Relaxed surfaces of Ni3Ge2 (Pnma)

Miller indices refer to the conventional cell with roughly a = 6.7 Å, b = 5.0 Å, c = 7.7 Å. A slab's termination, or an adsorbate's site, needn't be the most stable one. Unless it was free, the lattice is the bulk crystal's, which may come from another functional.

A (210) slab with H added as an adsorbate (32 Ge, 1 H and 48 Ni atoms), relaxed in RPBE with the first 42 atoms held:
81
Lattice="7.813 0 0 0 12.1285 0 0 0 25.2112" pbc="T T F"
Ni 0.978 5.437 6.462
Ni 2.928 11.502 6.462
Ge 3.074 4.43 6.664
Ge 0.833 10.495 6.664
Ge 2.96 1.667 6.764
Ge 0.947 7.731 6.764
Ge 6.82 4.368 7.119
Ge 4.899 10.432 7.119
Ni 0.935 2.924 7.164
Ni 5.001 2.873 7.208
Ni 6.719 8.937 7.208
Ni 2.972 8.988 7.164
Ge 6.86 1.352 7.414
Ge 4.86 7.416 7.414
Ni 1.199 0.542 8.029
Ni 2.708 6.606 8.029
Ni 4.707 0.527 8.106
Ni 7.012 6.591 8.106
Ni 4.829 5.075 8.314
Ni 6.891 11.139 8.314
Ni 0.929 4.803 8.831
Ni 2.978 10.868 8.831
Ni 3.003 3.29 8.857
Ni 0.903 9.354 8.857
Ge 0.862 2.558 9.603
Ge 3.045 8.622 9.603
Ge 5.021 2.5 9.754
Ge 6.698 8.565 9.754
Ni 6.85 0.886 9.924
Ni 4.87 6.951 9.924
Ni 2.952 0.959 10.024
Ni 0.954 7.024 10.024
Ge 2.802 5.37 10.204
Ge 6.961 5.362 10.245
Ge 1.104 11.434 10.204
Ge 4.758 11.427 10.245
Ni 4.881 4.623 11.013
Ni 6.838 10.688 11.013
Ni 6.893 3.056 11.233
Ni 4.827 9.12 11.233
Ni 2.986 3.009 11.478
Ni 0.92 9.073 11.478
Ni 0.985 1.424 11.663
Ni 2.928 7.5 11.695
Ge 3.074 0.697 12.438
Ge 6.722 0.725 12.522
Ge 0.84 6.774 12.463
Ge 4.995 6.764 12.533
Ni 6.854 5.118 12.681
Ni 4.884 11.179 12.684
Ni 2.909 5.176 12.794
Ni 0.979 11.231 12.769
Ge 2.803 9.628 12.944
Ge 1.084 3.544 12.954
Ge 4.745 3.534 13.137
Ge 6.956 9.585 13.115
Ni 4.833 1.285 13.864
Ni 6.863 2.823 13.925
Ni 6.876 7.335 13.888
Ni 4.817 8.873 13.865
Ni 0.914 1.023 14.285
Ni 3.009 7.061 14.406
Ni 0.804 5.55 14.598
Ni 3.117 11.597 14.584
Ni 5.114 5.49 14.694
Ni 6.611 11.619 14.706
Ge 2.945 4.746 15.336
Ge 0.958 10.787 15.275
Ge 2.909 1.702 15.422
Ni 1.096 3.193 15.497
Ni 2.828 9.271 15.504
Ge 1 7.777 15.586
Ni 6.871 9.225 15.551
Ni 4.811 3.158 15.686
Ge 6.88 4.406 15.981
Ge 4.765 7.72 16.035
Ge 4.852 10.537 15.969
Ge 7.106 1.567 16.071
Ni 4.888 0.756 16.312
Ni 6.849 6.702 16.257
H 4.836 2.212 17.068

A (210) slab with H added as an adsorbate (32 Ge, 1 H and 48 Ni atoms), relaxed in RPBE with the first 42 atoms held:
81
Lattice="7.813 0 0 0 12.1285 0 0 0 25.2112" pbc="T T F"
Ni 0.978 5.437 6.462
Ni 2.928 11.502 6.462
Ge 3.074 4.43 6.664
Ge 0.833 10.495 6.664
Ge 2.96 1.667 6.764
Ge 0.947 7.731 6.764
Ge 6.82 4.368 7.119
Ge 4.899 10.432 7.119
Ni 0.935 2.924 7.164
Ni 5.001 2.873 7.208
Ni 6.719 8.937 7.208
Ni 2.972 8.988 7.164
Ge 6.86 1.352 7.414
Ge 4.86 7.416 7.414
Ni 1.199 0.542 8.029
Ni 2.708 6.606 8.029
Ni 4.707 0.527 8.106
Ni 7.012 6.591 8.106
Ni 4.829 5.075 8.314
Ni 6.891 11.139 8.314
Ni 0.929 4.803 8.831
Ni 2.978 10.868 8.831
Ni 3.003 3.29 8.857
Ni 0.903 9.354 8.857
Ge 0.862 2.558 9.603
Ge 3.045 8.622 9.603
Ge 5.021 2.5 9.754
Ge 6.698 8.565 9.754
Ni 6.85 0.886 9.924
Ni 4.87 6.951 9.924
Ni 2.952 0.959 10.024
Ni 0.954 7.024 10.024
Ge 2.802 5.37 10.204
Ge 6.961 5.362 10.245
Ge 1.104 11.434 10.204
Ge 4.758 11.427 10.245
Ni 4.881 4.623 11.013
Ni 6.838 10.688 11.013
Ni 6.893 3.056 11.233
Ni 4.827 9.12 11.233
Ni 2.986 3.009 11.478
Ni 0.92 9.073 11.478
Ni 0.982 1.439 11.704
Ni 2.93 7.5 11.694
Ge 3.082 0.727 12.457
Ge 6.72 0.692 12.516
Ge 0.85 6.771 12.472
Ge 5.015 6.755 12.494
Ni 6.861 5.11 12.686
Ni 4.869 11.163 12.69
Ni 2.953 5.175 12.794
Ni 0.947 11.236 12.785
Ge 1.11 3.577 12.942
Ge 2.784 9.618 12.951
Ge 4.767 3.49 13.105
Ge 6.943 9.566 13.11
Ni 4.801 8.814 13.839
Ni 4.865 1.239 13.917
Ni 6.915 2.787 13.854
Ni 6.88 7.323 13.889
Ni 0.91 0.972 14.42
Ni 2.957 7.061 14.39
Ni 3.073 11.579 14.515
Ni 0.799 5.538 14.611
Ni 5.093 5.533 14.672
Ni 6.596 11.566 14.686
Ge 2.946 4.717 15.3
Ge 0.943 10.768 15.315
Ni 1.093 3.184 15.498
Ni 4.827 3.153 15.534
Ni 2.813 9.26 15.499
Ge 2.91 1.666 15.603
Ge 0.974 7.773 15.599
Ni 6.834 9.205 15.553
Ge 6.86 4.404 15.926
Ge 6.936 1.604 16.013
Ge 4.722 7.706 16.038
Ge 4.815 10.507 15.976
Ni 6.818 6.697 16.258
Ni 4.829 0.632 16.352
H 4.491 0.315 17.776

A (210) slab with H added as an adsorbate (32 Ge, 1 H and 48 Ni atoms), relaxed in RPBE with the first 42 atoms held:
81
Lattice="7.813 0 0 0 12.1285 0 0 0 25.2112" pbc="T T F"
Ni 0.978 5.437 6.462
Ni 2.928 11.502 6.462
Ge 3.074 4.43 6.664
Ge 0.833 10.495 6.664
Ge 2.96 1.667 6.764
Ge 0.947 7.731 6.764
Ge 6.82 4.368 7.119
Ge 4.899 10.432 7.119
Ni 0.935 2.924 7.164
Ni 5.001 2.873 7.208
Ni 6.719 8.937 7.208
Ni 2.972 8.988 7.164
Ge 6.86 1.352 7.414
Ge 4.86 7.416 7.414
Ni 1.199 0.542 8.029
Ni 2.708 6.606 8.029
Ni 4.707 0.527 8.106
Ni 7.012 6.591 8.106
Ni 4.829 5.075 8.314
Ni 6.891 11.139 8.314
Ni 0.929 4.803 8.831
Ni 2.978 10.868 8.831
Ni 3.003 3.29 8.857
Ni 0.903 9.354 8.857
Ge 0.862 2.558 9.603
Ge 3.045 8.622 9.603
Ge 5.021 2.5 9.754
Ge 6.698 8.565 9.754
Ni 6.85 0.886 9.924
Ni 4.87 6.951 9.924
Ni 2.952 0.959 10.024
Ni 0.954 7.024 10.024
Ge 2.802 5.37 10.204
Ge 6.961 5.362 10.245
Ge 1.104 11.434 10.204
Ge 4.758 11.427 10.245
Ni 4.881 4.623 11.013
Ni 6.838 10.688 11.013
Ni 6.893 3.056 11.233
Ni 4.827 9.12 11.233
Ni 2.986 3.009 11.478
Ni 0.92 9.073 11.478
Ni 0.981 1.426 11.685
Ni 2.926 7.512 11.715
Ge 0.818 6.788 12.441
Ge 3.064 0.71 12.469
Ge 6.706 0.714 12.502
Ge 4.988 6.743 12.541
Ni 6.83 5.105 12.682
Ni 4.865 11.176 12.688
Ni 2.947 5.177 12.773
Ni 0.947 11.237 12.8
Ge 1.117 3.539 12.946
Ge 2.801 9.658 12.927
Ge 4.765 3.523 13.129
Ge 6.939 9.556 13.097
Ni 4.79 8.84 13.85
Ni 4.842 1.268 13.889
Ni 6.906 2.792 13.871
Ni 6.863 7.312 13.901
Ni 0.945 1.012 14.373
Ni 0.834 5.491 14.468
Ni 3.006 7.009 14.455
Ni 3.098 11.601 14.602
Ni 6.636 11.612 14.666
Ni 5.166 5.513 14.759
Ge 2.971 4.71 15.317
Ge 0.96 10.789 15.308
Ni 1.112 3.194 15.504
Ni 2.814 9.247 15.498
Ni 6.892 9.23 15.511
Ge 2.933 1.702 15.597
Ni 4.875 3.141 15.575
Ge 1.004 7.716 15.615
Ge 4.858 10.477 15.895
Ge 7.003 1.643 16.048
Ge 6.93 4.433 16
Ge 4.791 7.683 16.017
Ni 4.904 0.633 16.256
Ni 6.912 6.723 16.357
H 0.306 7.002 17.32

A (210) slab with Cl added as an adsorbate (1 Cl, 32 Ge and 48 Ni atoms), relaxed in RPBE with the first 42 atoms held:
81
Lattice="7.813 0 0 0 12.1285 0 0 0 25.2112" pbc="T T F"
Ni 0.978 5.437 6.462
Ni 2.928 11.502 6.462
Ge 3.074 4.43 6.664
Ge 0.833 10.495 6.664
Ge 2.96 1.667 6.764
Ge 0.947 7.731 6.764
Ge 6.82 4.368 7.119
Ge 4.899 10.432 7.119
Ni 0.935 2.924 7.164
Ni 5.001 2.873 7.208
Ni 6.719 8.937 7.208
Ni 2.972 8.988 7.164
Ge 6.86 1.352 7.414
Ge 4.86 7.416 7.414
Ni 1.199 0.542 8.029
Ni 2.708 6.606 8.029
Ni 4.707 0.527 8.106
Ni 7.012 6.591 8.106
Ni 4.829 5.075 8.314
Ni 6.891 11.139 8.314
Ni 0.929 4.803 8.831
Ni 2.978 10.868 8.831
Ni 3.003 3.29 8.857
Ni 0.903 9.354 8.857
Ge 0.862 2.558 9.603
Ge 3.045 8.622 9.603
Ge 5.021 2.5 9.754
Ge 6.698 8.565 9.754
Ni 6.85 0.886 9.924
Ni 4.87 6.951 9.924
Ni 2.952 0.959 10.024
Ni 0.954 7.024 10.024
Ge 2.802 5.37 10.204
Ge 6.961 5.362 10.245
Ge 1.104 11.434 10.204
Ge 4.758 11.427 10.245
Ni 4.881 4.623 11.013
Ni 6.838 10.688 11.013
Ni 6.893 3.056 11.233
Ni 4.827 9.12 11.233
Ni 2.986 3.009 11.478
Ni 0.92 9.073 11.478
Ni 0.992 1.424 11.692
Ni 2.933 7.497 11.699
Ge 3.12 0.749 12.454
Ge 6.712 0.711 12.526
Ge 5.022 6.736 12.478
Ge 0.857 6.769 12.478
Ni 6.87 5.117 12.68
Ni 4.876 11.157 12.714
Ni 2.952 5.171 12.807
Ni 0.933 11.232 12.786
Ge 2.786 9.631 12.931
Ge 1.112 3.563 12.954
Ge 4.746 3.464 13.107
Ge 6.931 9.562 13.106
Ni 6.895 2.822 13.848
Ni 4.782 8.77 13.814
Ni 6.883 7.324 13.889
Ni 4.876 1.209 14.013
Ni 0.894 1.008 14.374
Ni 2.931 7.058 14.403
Ni 3.019 11.605 14.505
Ni 0.786 5.54 14.626
Ni 5.086 5.558 14.668
Ni 6.629 11.592 14.705
Ge 2.936 4.735 15.319
Ge 0.933 10.767 15.317
Ge 2.914 1.683 15.541
Ni 1.081 3.189 15.499
Ni 4.808 3.187 15.53
Ni 6.811 9.216 15.544
Ni 2.804 9.274 15.476
Ge 0.958 7.783 15.61
Ge 4.798 10.56 15.81
Ge 6.847 4.418 15.942
Ge 6.896 1.616 15.969
Ge 4.704 7.718 16.039
Ni 6.798 6.713 16.264
Ni 4.788 0.669 16.555
Cl 4.295 0.453 18.629

A (210) slab with Cl added as an adsorbate (1 Cl, 32 Ge and 48 Ni atoms), relaxed in RPBE with the first 42 atoms held:
81
Lattice="7.813 0 0 0 12.1285 0 0 0 25.2112" pbc="T T F"
Ni 0.978 5.437 6.462
Ni 2.928 11.502 6.462
Ge 3.074 4.43 6.664
Ge 0.833 10.495 6.664
Ge 2.96 1.667 6.764
Ge 0.947 7.731 6.764
Ge 6.82 4.368 7.119
Ge 4.899 10.432 7.119
Ni 0.935 2.924 7.164
Ni 5.001 2.873 7.208
Ni 6.719 8.937 7.208
Ni 2.972 8.988 7.164
Ge 6.86 1.352 7.414
Ge 4.86 7.416 7.414
Ni 1.199 0.542 8.029
Ni 2.708 6.606 8.029
Ni 4.707 0.527 8.106
Ni 7.012 6.591 8.106
Ni 4.829 5.075 8.314
Ni 6.891 11.139 8.314
Ni 0.929 4.803 8.831
Ni 2.978 10.868 8.831
Ni 3.003 3.29 8.857
Ni 0.903 9.354 8.857
Ge 0.862 2.558 9.603
Ge 3.045 8.622 9.603
Ge 5.021 2.5 9.754
Ge 6.698 8.565 9.754
Ni 6.85 0.886 9.924
Ni 4.87 6.951 9.924
Ni 2.952 0.959 10.024
Ni 0.954 7.024 10.024
Ge 2.802 5.37 10.204
Ge 6.961 5.362 10.245
Ge 1.104 11.434 10.204
Ge 4.758 11.427 10.245
Ni 4.881 4.623 11.013
Ni 6.838 10.688 11.013
Ni 6.893 3.056 11.233
Ni 4.827 9.12 11.233
Ni 2.986 3.009 11.478
Ni 0.92 9.073 11.478
Ni 0.987 1.433 11.703
Ni 2.928 7.495 11.692
Ge 3.106 0.735 12.445
Ge 6.72 0.694 12.531
Ge 0.847 6.773 12.473
Ge 5.017 6.755 12.486
Ni 6.861 5.11 12.687
Ni 4.882 11.164 12.701
Ni 2.954 5.172 12.801
Ni 0.939 11.237 12.784
Ge 1.106 3.578 12.94
Ge 2.785 9.618 12.942
Ge 4.764 3.475 13.099
Ge 6.943 9.575 13.119
Ni 4.8 8.809 13.84
Ni 6.909 2.794 13.852
Ni 6.878 7.327 13.89
Ni 4.867 1.227 13.962
Ni 0.896 0.981 14.408
Ni 2.942 7.071 14.379
Ni 3.047 11.59 14.493
Ni 0.795 5.541 14.614
Ni 5.079 5.558 14.667
Ni 6.589 11.595 14.748
Ge 2.938 4.737 15.314
Ge 0.936 10.784 15.322
Ni 1.083 3.195 15.493
Ni 4.812 3.174 15.516
Ni 2.792 9.266 15.487
Ge 2.902 1.673 15.561
Ge 0.967 7.771 15.604
Ni 6.84 9.212 15.558
Ge 6.845 4.421 15.907
Ge 4.797 10.511 15.884
Ge 6.926 1.612 15.996
Ge 4.702 7.71 16.045
Ni 6.804 6.71 16.262
Ni 4.826 0.649 16.464
Cl 3.451 0.953 18.181

A (210) slab (32 Ge and 48 Ni atoms), relaxed in RPBE with the first 42 atoms held:
80
Lattice="7.813 0 0 0 12.1285 0 0 0 25.2112" pbc="T T F"
Ni 0.978 5.437 6.462
Ni 2.928 11.502 6.462
Ge 3.074 4.43 6.664
Ge 0.833 10.495 6.664
Ge 2.96 1.667 6.764
Ge 0.947 7.731 6.764
Ge 6.82 4.368 7.119
Ge 4.899 10.432 7.119
Ni 0.935 2.924 7.164
Ni 5.001 2.873 7.208
Ni 6.719 8.937 7.208
Ni 2.972 8.988 7.164
Ge 6.86 1.352 7.414
Ge 4.86 7.416 7.414
Ni 1.199 0.542 8.029
Ni 2.708 6.606 8.029
Ni 4.707 0.527 8.106
Ni 7.012 6.591 8.106
Ni 4.829 5.075 8.314
Ni 6.891 11.139 8.314
Ni 0.929 4.803 8.831
Ni 2.978 10.868 8.831
Ni 3.003 3.29 8.857
Ni 0.903 9.354 8.857
Ge 0.862 2.558 9.603
Ge 3.045 8.622 9.603
Ge 5.021 2.5 9.754
Ge 6.698 8.565 9.754
Ni 6.85 0.886 9.924
Ni 4.87 6.951 9.924
Ni 2.952 0.959 10.024
Ni 0.954 7.024 10.024
Ge 2.802 5.37 10.204
Ge 6.961 5.362 10.245
Ge 1.104 11.434 10.204
Ge 4.758 11.427 10.245
Ni 4.881 4.623 11.013
Ni 6.838 10.688 11.013
Ni 6.893 3.056 11.233
Ni 4.827 9.12 11.233
Ni 2.986 3.009 11.478
Ni 0.92 9.073 11.478
Ni 0.976 1.439 11.697
Ni 2.93 7.503 11.697
Ge 3.058 0.704 12.466
Ge 6.71 0.695 12.508
Ge 0.848 6.769 12.466
Ge 5.01 6.758 12.507
Ni 6.861 5.105 12.685
Ni 4.859 11.168 12.685
Ni 2.944 5.176 12.789
Ni 0.968 11.24 12.787
Ge 1.114 3.564 12.954
Ge 2.794 9.626 12.957
Ge 4.769 3.505 13.108
Ge 6.952 9.569 13.109
Ni 4.839 1.258 13.881
Ni 6.909 2.777 13.853
Ni 6.881 7.322 13.883
Ni 4.812 8.838 13.856
Ni 0.923 0.991 14.395
Ni 2.986 7.055 14.398
Ni 0.806 5.538 14.602
Ni 3.104 11.603 14.605
Ni 5.106 5.52 14.681
Ni 6.619 11.586 14.68
Ge 2.955 4.711 15.3
Ge 0.956 10.775 15.296
Ni 4.843 3.139 15.544
Ni 1.094 3.192 15.5
Ni 6.881 9.204 15.545
Ni 2.816 9.257 15.504
Ge 2.913 1.695 15.596
Ge 0.995 7.761 15.592
Ge 6.869 4.4 15.945
Ge 4.856 10.466 15.943
Ge 6.984 1.634 16.041
Ge 4.74 7.692 16.047
Ni 4.888 0.632 16.25
Ni 6.839 6.694 16.253
